Relaxed structures from a DFT study of Si in place of Hf at the 180° domain wall on (010) in polar orthorhombic (Pca21) HfO2

They can include metastable forms and reference structures, such as a clean host or a free molecule. Learned potentials proposed many of the starting structures, and made any amorphous part.

The defect with the wall at one place (Hf55O112Si), relaxed in r2SCAN+rVV10:
168
Lattice="5.0433 5.2312 0 -5.0433 5.2312 0 0.0001 0.0002 35.0619" pbc="T T T"
O -1.253 1.373 0.217
O -3.775 6.485 0.218
O 1.268 6.484 0.22
O -1.253 6.604 0.22
Hf 0.043 2.8 1.147
Hf -2.479 5.058 1.147
Hf 2.564 5.058 1.147
Hf 0.043 8.032 1.147
O -3.133 3.29 2.111
O 1.91 3.29 2.111
O -0.611 4.569 2.111
O -0.611 9.801 2.111
O -0.606 1.955 2.883
O -3.127 5.905 2.883
O 1.917 5.905 2.883
O -0.605 7.186 2.883
Hf 0.05 0.183 3.838
Hf 0.05 5.414 3.838
Hf -2.471 7.678 3.838
Hf 2.572 7.678 3.838
O -1.218 3.861 4.795
O -3.739 4.001 4.795
O 1.304 4.001 4.795
O -1.218 9.092 4.795
O 1.306 1.387 5.219
O -1.215 6.474 5.219
O 3.828 6.474 5.219
O 1.306 6.618 5.219
Hf 0.042 2.798 6.168
Hf -2.479 5.065 6.168
Hf 2.564 5.065 6.168
Hf 0.042 8.029 6.167
O -3.144 3.295 7.132
O 1.899 3.295 7.131
O -0.622 4.568 7.131
O -0.622 9.8 7.131
O -0.634 1.959 7.903
O -3.156 5.905 7.903
O 1.888 5.905 7.903
O -0.634 7.19 7.903
Hf 0.012 0.19 8.859
Hf 0.012 5.421 8.859
Hf -2.509 7.675 8.859
Hf 2.534 7.675 8.859
O 1.233 3.873 9.793
O -1.289 3.992 9.792
O 3.754 3.992 9.793
O 1.233 9.105 9.793
O 1.261 1.377 10.244
O -1.26 6.488 10.244
O 3.783 6.488 10.244
O 1.261 6.609 10.244
Hf -0.041 2.805 11.168
Hf -2.563 5.061 11.169
Hf 2.48 5.061 11.169
Hf -0.041 8.037 11.169
O -1.913 3.294 12.136
O 3.13 3.295 12.138
O 0.607 4.573 12.136
O 0.608 9.804 12.137
O 0.59 1.955 12.903
O -1.932 5.912 12.904
O 3.11 5.913 12.904
O 0.589 7.187 12.904
Hf -0.079 0.186 13.86
Hf -0.079 5.415 13.859
Hf -2.601 7.684 13.86
Hf 2.443 7.686 13.86
O 1.182 3.856 14.823
O -1.341 4.012 14.825
O 3.704 4.013 14.828
O 1.179 9.09 14.829
O 1.178 1.237 15.241
O -1.343 1.399 15.236
O 1.178 6.474 15.238
O -1.342 6.631 15.237
Hf -0.084 2.799 16.199
Hf -2.599 5.07 16.196
Hf 2.436 5.074 16.192
Hf -0.083 8.03 16.191
O -1.919 3.314 17.186
O 3.134 3.326 17.188
O 0.6 4.561 17.172
O 0.623 9.772 17.207
O 0.598 1.938 17.905
O -1.927 5.938 17.897
O 3.114 5.943 17.898
O 0.589 7.178 17.908
Hf -0.113 0.184 18.878
Hf -0.099 5.414 18.882
Hf -2.61 7.691 18.881
Hf 2.395 7.694 18.887
O 1.154 3.845 19.834
O -1.383 4.035 19.844
O 3.675 4.04 19.865
O 1.125 9.063 19.962
O 1.159 6.435 20.248
O -1.353 6.648 20.241
O 3.67 6.648 20.232
O 1.151 1.218 20.258
Hf -0.112 2.793 21.181
Hf -2.644 5.065 21.234
Hf 2.437 5.069 21.224
Hf -0.122 8.015 21.298
O -1.907 3.318 22.172
O 3.08 3.26 22.172
O 0.677 4.466 22.229
O 0.568 9.814 22.476
O -1.773 5.922 22.81
O 0.472 1.837 22.898
O 3.309 5.849 22.91
O 0.746 7.105 22.862
Si -0.196 0.296 23.74
Hf -2.696 7.533 23.793
Hf -0.025 5.387 23.873
Hf 2.524 7.659 23.879
O -1.218 4.058 24.842
O 4.077 4.259 24.755
O 1.356 3.706 24.89
O -3.913 6.059 24.88
O 1.458 8.77 25.099
O -1.237 1.451 25.183
O 1.228 6.302 25.212
O -1.38 6.698 25.189
Hf 2.629 5.067 26.142
Hf -0.029 2.823 26.237
Hf -2.603 5.04 26.173
Hf -0.008 7.981 26.189
O -1.789 8.578 27.143
O -1.736 3.362 27.241
O -4.328 4.504 27.233
O 0.768 4.524 27.198
O 0.81 1.853 27.78
O -1.771 5.947 27.853
O 3.277 5.966 27.852
O 0.74 7.146 27.882
Hf 0.01 5.391 28.845
Hf -2.491 7.676 28.843
Hf 0.01 0.165 28.878
Hf 2.524 7.682 28.881
O 1.265 3.82 29.832
O 3.785 4.011 29.826
O -1.256 4.019 29.856
O 1.266 9.067 29.857
O -1.262 1.394 30.243
O -3.781 6.468 30.217
O 1.259 6.45 30.244
O -1.264 6.629 30.241
Hf -0.004 2.797 31.204
Hf -2.527 5.067 31.205
Hf 2.514 5.054 31.202
Hf -0.007 8.017 31.207
O -1.862 3.296 32.177
O -4.391 4.569 32.169
O 0.663 4.563 32.173
O -1.862 8.521 32.171
O 0.668 1.948 32.932
O -1.855 5.907 32.937
O 3.182 5.906 32.932
O 0.663 7.182 32.938
Hf 0.003 0.183 33.892
Hf 0.006 5.414 33.896
Hf -2.516 7.673 33.895
Hf 2.527 7.673 33.894
O -1.223 3.872 34.834
O -3.745 3.986 34.83
O 1.299 3.985 34.832
O -1.224 9.103 34.832

The defect with the wall at one place (Hf55O112Si), relaxed in r2SCAN+rVV10:
168
Lattice="5.0433 5.2312 0 -5.0433 5.2312 0 0.0001 0.0002 35.0619" pbc="T T T"
O -1.192 1.364 0.237
O -3.713 6.474 0.236
O 1.33 6.474 0.236
O -1.192 6.596 0.237
Hf 0.113 2.791 1.161
Hf -2.408 5.045 1.159
Hf 2.634 5.045 1.16
Hf 0.113 8.022 1.161
O -3.054 3.277 2.132
O 1.989 3.277 2.13
O -0.533 4.557 2.13
O -0.535 9.786 2.132
O -0.51 1.935 2.897
O -3.031 5.896 2.897
O 2.012 5.895 2.898
O -0.508 7.167 2.898
Hf -4.88 5.396 3.852
Hf 0.162 5.393 3.853
Hf -2.359 7.665 3.851
Hf 2.684 7.665 3.853
O -1.093 3.834 4.817
O -3.617 3.993 4.821
O 1.428 3.988 4.821
O -1.093 9.067 4.826
O -1.091 1.215 5.235
O -1.091 6.452 5.233
O -3.612 6.608 5.232
O 1.431 6.604 5.234
Hf 0.173 2.775 6.191
Hf 2.695 5.041 6.185
Hf -2.347 5.051 6.189
Hf 0.175 8.005 6.187
O -3.022 3.288 7.167
O 2.011 3.289 7.187
O -0.503 4.538 7.165
O -0.523 9.749 7.202
O -0.501 1.905 7.899
O -3.013 5.916 7.901
O 2.032 5.902 7.901
O -0.482 7.156 7.908
Hf -2.331 2.421 8.868
Hf -4.84 5.393 8.881
Hf 0.213 5.377 8.872
Hf -2.3 7.677 8.893
O -1.037 3.799 9.816
O -3.572 3.985 9.811
O 1.476 3.998 9.861
O -1.034 9.055 9.963
O -1.042 6.417 10.23
O -3.57 6.609 10.237
O -1.047 1.204 10.276
O 1.467 6.598 10.259
Hf -2.291 5.007 11.132
Hf 0.208 2.751 11.234
Hf 2.726 5.072 11.252
Hf 0.238 7.998 11.282
O -2.918 3.232 12.124
O 2.044 3.294 12.16
O -0.499 4.473 12.171
O -0.306 9.816 12.383
O -3.026 5.864 12.844
O 1.934 5.891 12.902
O -0.61 7.154 12.89
O -0.36 1.731 13.014
Si -4.5 5.498 13.566
Hf 0.01 5.415 13.9
Hf 2.623 7.591 13.916
Hf -2.467 7.728 13.919
O -3.902 4.162 14.622
O -1.291 3.887 14.773
O 1.236 4.008 14.815
O -1.345 9.008 14.947
O 1.164 1.317 15.029
O -1.296 6.454 15.237
O 1.219 6.664 15.18
O 3.697 6.6 15.409
Hf -2.589 5.077 16.138
Hf -0.031 2.796 16.178
Hf 2.562 5.077 16.166
Hf -0.029 8.056 16.174
O -0.731 4.551 17.142
O 1.831 8.551 17.075
O 1.81 3.29 17.153
O 4.358 4.568 17.198
O -3.232 5.945 17.844
O -0.658 1.976 17.943
O 1.835 5.936 17.876
O -0.691 7.177 17.872
Hf 0.003 5.41 18.835
Hf 2.527 7.695 18.837
Hf 0 0.201 18.88
Hf -2.521 7.695 18.852
O -1.256 3.863 19.824
O -3.767 4.014 19.799
O 1.266 4.018 19.819
O -1.256 9.09 19.829
O 1.281 1.395 20.238
O -1.244 6.472 20.222
O 1.274 6.631 20.225
O 3.782 6.49 20.251
Hf 0.017 2.808 21.187
Hf -2.497 5.068 21.185
Hf 2.536 5.07 21.188
Hf 0.022 8.031 21.183
O -3.158 3.298 22.15
O 1.884 3.298 22.157
O -0.635 4.575 22.157
O 4.411 4.578 22.152
O -0.63 1.962 22.927
O -3.151 5.91 22.925
O 1.887 5.914 22.924
O -0.634 7.189 22.918
Hf 0.027 0.189 23.876
Hf 0.026 5.421 23.881
Hf -2.497 7.679 23.877
Hf 2.548 7.681 23.877
O 1.257 3.877 24.819
O -1.264 3.991 24.82
O 3.78 3.989 24.818
O 1.258 9.108 24.818
O 1.288 1.376 25.269
O -1.234 6.491 25.266
O 3.808 6.49 25.266
O 1.288 6.608 25.268
Hf -0.005 2.802 26.196
Hf -2.527 5.062 26.195
Hf 2.517 5.061 26.195
Hf -0.005 8.034 26.197
O -1.87 3.292 27.161
O 3.174 3.292 27.161
O -4.39 4.569 27.161
O 0.653 4.569 27.161
O 0.65 1.956 27.934
O -1.871 5.903 27.933
O 3.173 5.903 27.933
O 0.65 7.187 27.934
Hf -0.002 0.182 28.889
Hf -0.002 5.413 28.889
Hf -2.523 7.675 28.887
Hf 2.52 7.675 28.887
O 1.27 3.857 29.847
O -1.252 3.997 29.847
O 3.792 3.997 29.847
O 1.269 9.088 29.847
O -1.255 1.384 30.271
O -3.776 6.469 30.271
O 1.267 6.469 30.271
O -1.256 6.615 30.271
Hf 0.013 2.791 31.22
Hf -2.509 5.059 31.219
Hf 2.534 5.059 31.219
Hf 0.013 8.022 31.22
O -1.84 3.289 32.185
O -4.36 4.559 32.186
O 0.683 4.559 32.186
O -1.84 8.52 32.185
O 0.697 1.95 32.956
O -1.823 5.895 32.956
O 3.22 5.895 32.956
O 0.697 7.181 32.956
Hf 0.054 0.179 33.913
Hf 0.054 5.41 33.913
Hf -2.467 7.664 33.911
Hf 2.576 7.663 33.911
O -1.164 3.86 34.847
O -3.686 3.979 34.849
O 1.357 3.979 34.848
O -1.164 9.092 34.847

The defect with the wall at one place (Hf55O112Si), relaxed in r2SCAN+rVV10:
168
Lattice="5.0433 5.2312 0 -5.0433 5.2312 0 0.0001 0.0002 35.0619" pbc="T T T"
O -1.275 1.373 0.229
O -3.797 6.485 0.229
O 1.246 6.485 0.229
O -1.275 6.604 0.229
Hf 0.02 2.801 1.156
Hf -2.501 5.058 1.156
Hf 2.542 5.058 1.156
Hf 0.02 8.032 1.156
O -3.155 3.29 2.12
O 1.888 3.29 2.12
O -0.633 4.57 2.12
O -0.633 9.801 2.12
O -0.628 1.956 2.892
O -3.149 5.905 2.893
O 1.894 5.905 2.893
O -0.627 7.187 2.892
Hf 0.028 0.183 3.847
Hf 0.028 5.415 3.847
Hf -2.493 7.678 3.847
Hf 2.55 7.678 3.847
O -1.24 3.861 4.804
O -3.761 4.001 4.804
O 1.282 4.001 4.803
O -1.24 9.093 4.804
O 1.284 1.388 5.228
O -1.237 6.475 5.229
O 3.806 6.475 5.228
O 1.284 6.619 5.229
Hf 0.021 2.798 6.176
Hf -2.502 5.066 6.176
Hf 2.542 5.065 6.177
Hf 0.02 8.029 6.177
O -3.167 3.296 7.142
O 1.877 3.295 7.14
O -0.644 4.569 7.14
O 4.399 4.569 7.141
O -0.657 1.96 7.911
O -3.178 5.906 7.912
O 1.866 5.906 7.913
O -0.656 7.19 7.912
Hf -0.01 0.192 8.867
Hf -0.01 5.42 8.867
Hf -2.533 7.674 8.868
Hf 2.512 7.677 8.868
O 1.211 3.872 9.8
O -1.311 3.992 9.802
O 3.733 3.993 9.804
O 1.209 9.107 9.806
O 1.239 1.375 10.256
O -1.281 6.49 10.252
O 3.761 6.489 10.251
O 1.239 6.611 10.252
Hf -0.064 2.805 11.183
Hf -2.58 5.06 11.18
Hf 2.456 5.063 11.176
Hf -0.063 8.037 11.174
O 0.584 4.579 12.136
O -1.935 3.293 12.15
O 3.117 3.305 12.152
O 0.605 9.79 12.17
O 0.573 1.953 12.912
O -1.953 5.919 12.905
O 3.09 5.925 12.904
O 0.566 7.194 12.915
Hf -0.113 0.186 13.864
Hf -0.099 5.417 13.868
Hf -2.611 7.686 13.868
Hf 2.395 7.687 13.873
O 1.157 3.851 14.813
O -1.38 4.026 14.822
O 3.678 4.032 14.844
O 1.128 9.069 14.94
O 1.155 1.221 15.247
O 1.162 6.438 15.238
O -1.35 6.641 15.23
O 3.674 6.641 15.221
Hf -0.109 2.793 16.163
Hf -2.639 5.064 16.214
Hf 2.441 5.066 16.206
Hf -0.118 8.016 16.281
O -1.907 3.316 17.152
O 3.081 3.257 17.152
O 0.677 4.465 17.21
O 0.566 9.813 17.456
O -1.776 5.917 17.796
O 0.743 7.105 17.847
O 0.468 1.836 17.883
O 3.307 5.845 17.895
Si -0.197 0.294 18.722
Hf -2.697 7.531 18.775
Hf -0.025 5.386 18.855
Hf 2.524 7.658 18.862
O 4.078 4.259 19.739
O -1.217 4.057 19.826
O 1.357 3.703 19.873
O -3.915 6.059 19.864
O 1.458 8.769 20.081
O -1.24 1.452 20.168
O 1.226 6.3 20.195
O -1.381 6.698 20.172
Hf 2.629 5.066 21.125
Hf -0.028 2.82 21.218
Hf -2.603 5.039 21.156
Hf -0.008 7.979 21.172
O -1.785 8.578 22.128
O -1.733 3.363 22.227
O -4.323 4.499 22.219
O 0.773 4.52 22.184
O 0.813 1.849 22.759
O -1.769 5.947 22.833
O 3.279 5.966 22.833
O 0.742 7.143 22.863
Hf 0.009 5.387 23.826
Hf -2.492 7.676 23.825
Hf 0.008 0.162 23.86
Hf 2.522 7.682 23.862
O 1.264 3.813 24.821
O -1.258 4.023 24.845
O 3.784 4.014 24.814
O 1.264 9.06 24.847
O -1.263 1.4 25.222
O 1.258 6.441 25.223
O -3.782 6.459 25.197
O -1.266 6.634 25.22
Hf -0.002 2.792 26.19
Hf -2.525 5.069 26.191
Hf 2.516 5.057 26.188
Hf -0.005 8.011 26.194
O -1.835 3.311 27.184
O 0.69 4.545 27.18
O -4.363 4.55 27.176
O -1.835 8.536 27.177
O 0.687 1.927 27.896
O -1.837 5.925 27.901
O 3.201 5.924 27.896
O 0.682 7.16 27.902
Hf -0.014 0.173 28.877
Hf -0.012 5.403 28.88
Hf -2.534 7.68 28.879
Hf 2.51 7.68 28.878
O 1.244 3.847 29.846
O -1.277 4.008 29.847
O 3.765 4.007 29.845
O 1.244 9.079 29.844
O -1.282 1.388 30.257
O -3.803 6.467 30.257
O 1.239 6.466 30.259
O -1.281 6.619 30.259
Hf -0.025 2.794 31.213
Hf -2.547 5.061 31.213
Hf 2.497 5.061 31.213
Hf -0.024 8.025 31.213
O -1.888 3.29 32.179
O 3.156 3.29 32.179
O 0.635 4.566 32.179
O 0.634 9.798 32.179
O 0.638 1.952 32.948
O -1.885 5.904 32.948
O 3.159 5.905 32.947
O 0.637 7.184 32.948
Hf -0.018 0.184 33.904
Hf -0.018 5.415 33.903
Hf -2.54 7.673 33.904
Hf 2.503 7.673 33.904
O -1.246 3.872 34.841
O -3.767 3.987 34.841
O 1.276 3.986 34.841
O -1.246 9.103 34.841

The defect with the wall at one place (Hf55O112Si), relaxed in r2SCAN+rVV10:
168
Lattice="5.0433 5.2312 0 -5.0433 5.2312 0 0.0001 0.0002 35.0619" pbc="T T T"
O -1.275 1.372 0.228
O -3.797 6.485 0.229
O 1.246 6.485 0.229
O -1.275 6.603 0.228
Hf 0.021 2.8 1.156
Hf -2.501 5.059 1.157
Hf 2.542 5.059 1.157
Hf 0.021 8.031 1.156
O -3.157 3.292 2.122
O 1.886 3.292 2.122
O -0.635 4.569 2.122
O -0.635 9.8 2.122
O -0.628 1.955 2.891
O -3.149 5.907 2.891
O 1.894 5.907 2.891
O -0.628 7.187 2.891
Hf 0.03 0.183 3.847
Hf 0.03 5.415 3.847
Hf -2.491 7.68 3.848
Hf 2.552 7.68 3.848
O -1.238 3.858 4.811
O -3.759 4.007 4.81
O 1.284 4.007 4.81
O -1.237 9.089 4.81
O 1.286 1.396 5.226
O -1.235 6.47 5.226
O 3.808 6.47 5.226
O 1.286 6.627 5.226
Hf 0.019 2.796 6.18
Hf -2.503 5.071 6.181
Hf 2.541 5.071 6.181
Hf 0.019 8.028 6.181
O -3.192 3.314 7.165
O 1.853 3.313 7.163
O -0.67 4.555 7.165
O 4.375 4.556 7.163
O -0.671 1.944 7.895
O -3.193 5.926 7.896
O 1.849 5.926 7.896
O -0.673 7.175 7.894
Hf 0.009 0.185 8.871
Hf 0.007 5.416 8.87
Hf -2.515 7.687 8.871
Hf 2.531 7.687 8.87
O -1.259 3.858 9.837
O -3.776 4.014 9.841
O 1.263 4.014 9.831
O -1.257 9.092 9.83
O -1.255 6.476 10.247
O 3.789 6.475 10.248
O 1.268 6.634 10.249
O 1.268 1.397 10.251
Hf 0.005 2.803 11.208
Hf -2.516 5.074 11.208
Hf 2.522 5.073 11.202
Hf 0 8.036 11.199
O 1.864 3.298 12.165
O -0.661 4.577 12.162
O 4.372 4.576 12.166
O 1.833 8.552 12.2
O -0.69 1.965 12.936
O -3.201 5.912 12.945
O 1.843 5.922 12.928
O -0.679 7.199 12.929
Hf -0.033 0.197 13.884
Hf -0.025 5.436 13.892
Hf -2.538 7.685 13.9
Hf 2.474 7.681 13.91
O 1.191 3.879 14.806
O -1.341 4.007 14.809
O 3.717 4.008 14.833
O 1.162 9.116 14.927
O 1.221 1.375 15.284
O -1.291 6.496 15.27
O 3.742 6.494 15.256
O 1.22 6.602 15.281
Hf -0.091 2.806 16.166
Hf -2.607 5.073 16.203
Hf 2.466 5.053 16.201
Hf -0.08 8.045 16.29
O 3.07 3.232 17.128
O -1.937 3.292 17.119
O 0.66 4.489 17.189
O 0.537 9.837 17.442
O -1.811 5.885 17.835
O 0.428 1.854 17.911
O 3.263 5.829 17.918
O 0.698 7.13 17.891
Si -0.221 0.312 18.737
Hf -2.697 7.52 18.778
Hf -0.024 5.388 18.865
Hf 2.521 7.659 18.858
O 4.076 4.25 19.741
O -1.215 4.045 19.82
O 1.357 3.708 19.864
O -3.916 6.066 19.876
O 1.458 8.774 20.076
O -1.233 1.438 20.154
O 1.23 6.303 20.207
O -1.379 6.692 20.18
Hf 2.628 5.059 21.125
Hf -0.022 2.812 21.214
Hf -2.599 5.034 21.156
Hf -0.004 7.978 21.171
O -1.787 8.571 22.128
O -1.732 3.35 22.219
O -4.321 4.495 22.219
O 0.771 4.513 22.18
O 0.812 1.846 22.763
O -1.771 5.937 22.837
O 3.28 5.96 22.831
O 0.739 7.139 22.865
Hf 0.011 5.383 23.826
Hf -2.49 7.67 23.826
Hf 0.01 0.157 23.86
Hf 2.524 7.677 23.86
O 1.266 3.81 24.82
O -1.256 4.017 24.843
O 3.786 4.009 24.814
O 1.267 9.056 24.846
O -1.261 1.395 25.22
O 1.261 6.437 25.222
O -3.78 6.455 25.198
O -1.262 6.628 25.221
Hf 0 2.788 26.189
Hf -2.522 5.064 26.191
Hf 2.518 5.052 26.188
Hf -0.002 8.007 26.193
O -1.832 3.307 27.184
O -4.361 4.546 27.176
O 0.692 4.541 27.179
O -1.832 8.532 27.177
O 0.688 1.923 27.895
O -1.835 5.921 27.901
O 3.203 5.92 27.895
O 0.684 7.157 27.901
Hf -0.012 0.17 28.876
Hf -0.01 5.4 28.88
Hf -2.532 7.677 28.879
Hf 2.511 7.677 28.878
O 1.245 3.844 29.845
O -1.276 4.005 29.847
O 3.767 4.004 29.844
O 1.246 9.076 29.844
O -1.28 1.385 30.256
O -3.802 6.464 30.256
O 1.241 6.463 30.259
O -1.28 6.616 30.258
Hf -0.024 2.792 31.213
Hf -2.546 5.059 31.213
Hf 2.498 5.059 31.213
Hf -0.023 8.023 31.212
O -1.886 3.288 32.179
O 3.158 3.288 32.179
O 0.636 4.564 32.179
O 0.635 9.796 32.178
O 0.639 1.95 32.947
O -1.884 5.903 32.948
O 3.16 5.903 32.947
O 0.639 7.182 32.947
Hf -0.017 0.183 33.903
Hf -0.017 5.414 33.903
Hf -2.539 7.672 33.904
Hf 2.504 7.672 33.904
O -1.245 3.871 34.842
O -3.767 3.986 34.841
O 1.277 3.986 34.841
O -1.245 9.102 34.841

The defect with the wall at one place (Hf55O112Si), relaxed in r2SCAN+rVV10:
168
Lattice="5.0433 5.2312 0 -5.0433 5.2312 0 0.0001 0.0002 35.0619" pbc="T T T"
O -1.232 1.372 0.225
O -3.753 6.481 0.224
O 1.29 6.481 0.224
O -1.232 6.603 0.226
Hf 0.073 2.797 1.15
Hf -2.449 5.052 1.148
Hf 2.595 5.052 1.148
Hf 0.073 8.029 1.15
O -3.095 3.284 2.119
O 1.948 3.284 2.119
O -0.574 4.563 2.119
O -0.575 9.794 2.119
O -0.551 1.942 2.886
O -3.073 5.902 2.885
O 1.97 5.902 2.885
O -0.551 7.173 2.886
Hf 0.12 0.17 3.841
Hf 0.12 5.401 3.841
Hf -2.402 7.671 3.84
Hf 2.641 7.671 3.84
O -1.137 3.842 4.808
O -3.659 3.996 4.809
O 1.384 3.996 4.808
O -1.137 9.073 4.808
O -1.135 1.225 5.221
O -1.135 6.457 5.221
O -3.656 6.612 5.222
O 1.388 6.612 5.222
Hf 0.13 2.782 6.176
Hf -2.391 5.053 6.175
Hf 2.652 5.053 6.176
Hf 0.13 8.013 6.177
O -3.072 3.295 7.166
O 1.971 3.294 7.164
O -0.55 4.538 7.163
O -0.552 9.768 7.166
O -0.537 1.919 7.891
O -3.058 5.911 7.891
O 1.985 5.909 7.892
O -0.535 7.15 7.892
Hf -4.884 5.391 8.866
Hf 0.158 5.389 8.866
Hf -2.363 7.668 8.864
Hf 2.679 7.668 8.866
O -1.096 3.827 9.836
O -3.62 3.998 9.841
O 1.426 3.994 9.84
O -1.095 9.059 9.845
O -1.092 1.21 10.245
O -1.092 6.447 10.244
O -3.614 6.612 10.243
O 1.429 6.607 10.244
Hf 0.17 2.773 11.207
Hf 2.692 5.042 11.201
Hf -2.349 5.051 11.207
Hf 0.173 8.002 11.206
O -3.025 3.286 12.183
O 2.005 3.289 12.204
O -0.508 4.536 12.182
O -0.527 9.748 12.216
O -0.509 1.903 12.912
O -3.021 5.915 12.916
O 2.023 5.902 12.915
O -0.491 7.154 12.925
Hf -4.85 5.391 13.896
Hf 0.205 5.373 13.889
Hf -2.312 7.676 13.909
Hf 2.706 7.65 13.884
O -1.044 3.8 14.831
O -3.582 3.979 14.819
O 1.469 3.998 14.877
O -1.046 9.057 14.969
O -1.058 1.203 15.288
O -1.051 6.42 15.252
O -3.58 6.604 15.254
O 1.459 6.59 15.275
Hf -2.3 5.003 16.146
Hf 0.198 2.746 16.254
Hf 2.719 5.073 16.272
Hf 0.227 7.995 16.283
O -2.903 3.208 17.104
O 2.058 3.279 17.159
O -0.494 4.479 17.189
O -0.291 9.813 17.358
O -3.031 5.842 17.868
O 1.922 5.879 17.943
O -0.599 7.154 17.918
O -0.364 1.727 18.017
Si -4.519 5.472 18.579
Hf 0.003 5.423 18.92
Hf 2.585 7.617 18.925
Hf -2.474 7.731 18.928
O 1.143 9.239 19.577
O 1.189 3.843 19.806
O -1.33 4.003 19.784
O 3.672 3.965 19.851
O 1.127 1.234 20.024
O 1.196 6.674 20.219
O -1.322 6.502 20.273
O 3.657 6.585 20.383
Hf -0.093 2.757 21.145
Hf -0.078 8.127 21.122
Hf -2.599 5.072 21.172
Hf 2.475 5.078 21.172
O -1.948 3.329 22.129
O 0.576 4.579 22.109
O 0.613 9.813 22.109
O 3.145 3.327 22.176
O 0.628 1.933 22.839
O -1.944 5.92 22.893
O 3.103 5.909 22.933
O 0.576 7.206 22.878
Hf -0.07 5.431 23.821
Hf 2.432 7.687 23.847
Hf -0.076 0.189 23.859
Hf -2.583 7.691 23.863
O 1.196 3.862 24.806
O -1.325 4.018 24.808
O 3.724 4.019 24.833
O 1.191 9.102 24.812
O 1.188 1.245 25.22
O -1.322 1.409 25.229
O 1.193 6.48 25.226
O -1.328 6.637 25.231
Hf -0.059 2.808 26.182
Hf -2.575 5.078 26.18
Hf 2.461 5.082 26.184
Hf -0.057 8.032 26.19
O -1.889 3.321 27.166
O 3.154 3.32 27.172
O 0.634 4.561 27.167
O 0.638 9.789 27.169
O 0.639 1.948 27.896
O -1.88 5.928 27.897
O 3.162 5.929 27.898
O 0.641 7.178 27.902
Hf -0.037 0.186 28.873
Hf -0.037 5.417 28.876
Hf -2.559 7.686 28.874
Hf 2.485 7.688 28.874
O 1.23 3.858 29.839
O -1.29 4.011 29.839
O 3.754 4.012 29.839
O 1.231 9.089 29.84
O -1.295 1.397 30.253
O -3.816 6.472 30.253
O 1.228 6.473 30.254
O -1.295 6.627 30.254
Hf -0.026 2.797 31.21
Hf -2.549 5.068 31.209
Hf 2.495 5.068 31.208
Hf -0.027 8.029 31.209
O -1.878 3.297 32.175
O 3.165 3.297 32.175
O -4.398 4.565 32.176
O 0.645 4.566 32.175
O 0.661 1.956 32.943
O -1.86 5.904 32.943
O 3.184 5.905 32.942
O 0.66 7.187 32.943
Hf 0.015 0.186 33.902
Hf 0.015 5.417 33.901
Hf -2.506 7.671 33.9
Hf 2.537 7.671 33.9
O -1.203 3.868 34.836
O -3.725 3.986 34.837
O 1.318 3.986 34.837
O -1.203 9.099 34.835
